Relaxed crystal structures

RbSnCl3 (P21/c), relaxed in r2SCAN+rVV10:
{"group": "P2_1/n", "cell": {"a": 15.407, "b": 7.038, "c": 5.665, "beta": 93.57}, "sites": [["Rb", "4e", 0.1516, 0.4914, 0.7678], ["Sn", "4e", 0.1063, 0.0136, 0.2375], ["Cl", "4e", 0.0464, 0.3479, 0.2463], ["Cl", "4e", 0.2551, 0.1668, 0.2134], ["Cl", "4e", 0.1301, 0.0136, 0.6944]]}

Cs2Sn(OH)6 (R-3), relaxed in r2SCAN+rVV10:
{"group": "R-3", "cell": {"a": 7.114, "c": 12.863}, "sites": [["Sn", "3a", 0, 0, 0], ["Cs", "6c", 0, 0, 0.3012], ["O", "18f", 0.1839, 0.2683, 0.0943], ["H", "18f", 0.0868, 0.302, 0.1329]]}

CsSnCl5 (P-1), relaxed in r2SCAN+rVV10:
{"group": "P-1", "cell": {"a": 6.317, "b": 7.244, "c": 9.608, "alpha": 100.81, "beta": 69.36, "gamma": 91.76}, "sites": [["Cs", "2i", 0.7275, 0.2897, 0.6758], ["Sn", "2i", -0.002, 0.1818, 0.1783], ["Cl", "2i", 0.2335, 0.889, -0.0034], ["Cl", "2i", 0.2391, 0.205, 0.3266], ["Cl", "2i", 0.7569, 0.4481, 0.333], ["Cl", "2i", 0.239, 0.37, 0.012], ["Cl", "2i", 0.7679, 0.9673, 0.3276]]}

Cs3Sn2Cl7 (Fmm2), relaxed in r2SCAN+rVV10:
{"group": "Fmm2", "cell": {"a": 27.734, "b": 8.088, "c": 7.625}, "sites": [["Cs", "4a", 0, 0, 0.5], ["Cs", "8d", 0.1789, 0, 0.5168], ["Sn", "8d", 0.1008, 0, -0.001], ["Cl", "4a", 0, 0, -0.0084], ["Cl", "8d", 0.1995, 0, 0.0426], ["Cl", "16e", 0.0939, 0.2243, 0.2428]]}
